Relaxed point defects in ZrP2S7 (Fddd)

Each is one defect in a periodic cell, named by the atoms that it adds and removes. Nearby atoms may have rearranged, and its site needn't be the most stable one. Unless it was free, the lattice is the bulk crystal's, which may come from another functional.

Zr in place of one P atom (P23S84Zr13, charge -1), relaxed in r2SCAN+rVV10:
120
Lattice="0 14.9088 0 12.9402 7.4544 0 0 7.4544 -14.8919" pbc="T T T"
S 0.733 13.501 -14.763
Zr 5.394 16.756 -14.473
Zr 1.111 9.447 -14.38
S 5.726 12.579 -14.397
Zr 9.712 24.277 -14.429
S 9.413 13.575 -14.282
S 9.98 20.066 -14.317
S 1.405 20.16 -14.31
S 5.062 20.954 -14.349
S 2.764 11.423 -13.411
S 3.69 14.862 -13.441
S 12.311 14.969 -13.257
S 7.097 18.686 -13.334
S 7.94 22.347 -13.333
S 11.436 26.197 -13.285
P 1.043 12.527 -13.039
P 5.415 13.895 -12.916
P 5.331 19.611 -12.882
P 9.68 12.222 -12.825
P 9.686 21.4 -12.844
P 1.123 21.466 -12.805
S 4.016 18.114 -12.683
S 2.423 8.068 -12.551
S 6.715 15.397 -12.639
S 11.017 22.88 -12.627
S 8.357 25.637 -12.63
S 12.732 18.449 -12.516
S 1.153 13.898 -11.571
S 5.342 12.634 -11.215
S 1.094 20.125 -11.18
S 9.606 20.149 -11.152
S 5.365 20.834 -11.17
S 9.712 13.449 -11.117
Zr 0.755 12.086 -9.864
S 2.418 10.441 -9.653
S 4.011 15.358 -9.711
S 6.734 18.064 -9.743
S 8.3 22.939 -9.728
S 11.066 25.605 -9.654
S 12.654 15.295 -9.601
P 5.32 13.858 -9.496
P 5.429 19.561 -9.486
P 1.052 6.375 -9.409
P 9.742 12.181 -9.433
P 9.557 21.403 -9.449
S 2.835 7.258 -8.989
S 7.977 11.242 -9.011
S 7.085 14.795 -9.04
S 3.675 18.62 -9.015
S 11.353 22.282 -9.032
S 11.911 18.42 -8.739
S 5.058 12.537 -8.009
S 1.2 13.507 -8.024
S 9.253 20.118 -7.961
S 5.723 20.878 -8.003
S 0.794 5.021 -7.948
Zr 1.107 9.266 -7.862
S 9.989 13.506 -7.946
Zr 5.391 16.705 -7.916
Zr 9.703 24.202 -7.873
Zr 3.267 5.513 -6.981
S 3.612 9.68 -6.961
Zr 7.528 13.02 -6.997
Zr 11.854 20.444 -7.035
S 7.236 8.846 -6.897
S 2.931 16.229 -6.889
S 7.889 17.152 -6.946
S 12.176 24.603 -6.865
S 11.649 16.078 -6.664
S 1.604 7.436 -5.85
S 0.694 11.067 -5.851
S 9.269 11.114 -5.872
S 5.831 14.938 -5.878
S 4.997 18.489 -5.888
S 10.105 22.408 -5.854
P 3.367 8.383 -5.459
P 7.514 10.169 -5.418
P 7.604 15.866 -5.432
P 3.24 17.55 -5.413
P 11.892 17.571 -5.363
P 11.882 23.292 -5.363
S 1.936 4.139 -5.157
S 4.676 6.884 -5.206
S 6.189 11.654 -5.19
S 10.532 19.038 -5.214
S 0.199 14.334 -5.052
S 8.878 14.352 -5.149
S 3.344 9.694 -3.799
S 7.585 17.146 -3.752
S 7.572 8.936 -3.708
S 11.855 9.73 -3.712
S 3.31 16.297 -3.71
S 11.949 16.428 -3.593
S 1.982 6.949 -2.449
S 4.657 4.163 -2.316
S 8.904 11.702 -2.246
S 0.289 11.785 -2.19
S 6.217 14.444 -2.236
P 3.259 8.453 -2.118
S 10.521 21.98 -2.146
P 11.85 8.563 -1.965
P 7.596 10.201 -2.024
P 7.55 15.928 -2.03
P 3.336 17.584 -2.042
P 11.933 17.728 -1.955
S 1.584 3.644 -1.647
S 5.015 7.518 -1.631
S 5.831 11.135 -1.582
S 9.298 14.986 -1.549
S 0.659 15.072 -1.492
S 10.158 18.652 -1.528
Zr 3.272 5.594 -0.604
S 2.93 9.741 -0.611
S 7.267 17.277 -0.572
S 7.873 8.881 -0.537
S 11.602 9.917 -0.491
S 3.566 16.345 -0.473
S 12.2 16.41 -0.461
Zr 7.54 13.062 -0.439
Zr 11.877 20.596 -0.386

P in place of one Zr atom (P25S84Zr11, charge +1), loosely relaxed in r2SCAN+rVV10:
120
Lattice="0 14.9088 0 12.9402 7.4544 0 0 7.4544 -14.8919" pbc="T T T"
S 0.741 13.379 -14.486
P 1.896 9.45 -14.365
S 5.697 12.591 -14.359
Zr 5.359 16.764 -14.434
S 1.374 20.199 -14.416
Zr 9.706 24.262 -14.434
S 9.327 13.535 -14.299
S 10.008 20.067 -14.301
S 5.093 20.944 -14.334
S 2.86 11.193 -13.315
S 3.609 14.802 -13.338
S 7.111 18.667 -13.313
S 7.966 22.321 -13.309
S 11.38 26.151 -13.313
S 12.071 14.672 -13.125
P 0.92 12.016 -13.033
S 12.657 17.869 -13.036
P 5.384 13.896 -12.86
P 1.013 21.471 -12.923
P 9.627 12.185 -12.834
P 5.359 19.615 -12.85
P 9.728 21.403 -12.826
S 2.384 8.109 -12.658
S 6.676 15.403 -12.605
S 4.021 18.14 -12.635
S 11.051 22.887 -12.625
S 8.321 25.588 -12.634
S 0.842 13.22 -11.325
S 5.354 12.634 -11.172
S 9.68 20.131 -11.152
S 1.312 20.233 -11.24
S 5.418 20.869 -11.16
S 9.62 13.429 -11.131
S 2.368 10.634 -9.737
S 12.669 15.347 -9.661
S 4.034 15.395 -9.717
S 6.777 18.117 -9.708
S 8.327 22.876 -9.696
S 11.029 25.6 -9.704
P 1.111 6.46 -9.47
P 1.006 12.077 -9.527
P 9.703 12.168 -9.454
P 5.325 13.886 -9.466
P 5.466 19.611 -9.465
P 9.632 21.38 -9.454
S 2.839 7.431 -8.975
S 7.953 11.216 -8.984
S 7.096 14.81 -9.022
S 12.213 18.603 -8.997
S 3.704 18.679 -9.018
S 11.401 22.307 -9.017
S 1.326 13.491 -8.144
S 0.839 5.08 -8.041
S 5.046 12.57 -7.979
S 9.987 13.487 -7.967
S 9.361 20.065 -7.964
S 5.736 20.937 -7.982
Zr 1.064 9.289 -7.866
Zr 5.418 16.741 -7.912
Zr 9.695 24.228 -7.884
Zr 3.273 5.573 -7.001
Zr 7.532 13.022 -6.978
Zr 11.84 20.501 -7.015
S 7.24 8.833 -6.876
S 3.534 9.784 -6.895
S 2.949 16.279 -6.908
S 7.891 17.184 -6.922
S 12.176 24.692 -6.926
S 11.566 16.275 -6.829
S 1.52 7.486 -5.863
S 0.651 11.145 -5.898
S 9.267 11.107 -5.854
S 5.839 14.954 -5.873
S 4.995 18.549 -5.886
S 10.153 22.433 -5.861
P 3.273 8.444 -5.427
P 7.511 10.165 -5.402
P 7.61 15.876 -5.425
P 3.235 17.615 -5.444
P 11.843 17.657 -5.399
P 11.922 23.365 -5.442
S 1.92 4.192 -5.195
S 4.605 6.963 -5.196
S 6.19 11.651 -5.165
S 0.293 14.411 -5.225
S 8.901 14.37 -5.167
S 10.51 19.14 -5.202
S 11.909 9.757 -3.771
S 7.553 8.902 -3.703
S 3.229 9.716 -3.74
S 3.285 16.352 -3.725
S 11.912 16.461 -3.668
S 7.584 17.14 -3.734
S 4.679 4.221 -2.3
S 1.887 6.976 -2.266
S 8.96 11.587 -2.165
S 0.247 11.814 -2.239
S 6.234 14.396 -2.242
S 10.504 21.976 -2.244
P 3.345 17.662 -2.103
P 3.193 8.484 -2.043
P 11.728 8.637 -2.001
P 7.578 10.118 -1.991
P 7.553 15.901 -2.033
P 11.912 17.747 -1.995
S 1.621 3.682 -1.564
S 4.948 7.532 -1.585
S 5.852 11.125 -1.568
S 10.123 18.633 -1.553
S 9.299 14.956 -1.548
S 0.489 15.242 -1.277
S 11.282 10.093 -0.687
S 2.922 9.806 -0.556
S 3.692 16.3 -0.556
S 7.248 17.232 -0.563
Zr 3.27 5.601 -0.529
S 7.811 8.796 -0.507
S 12.197 16.413 -0.514
Zr 7.564 13.044 -0.412
Zr 11.8 20.605 -0.378
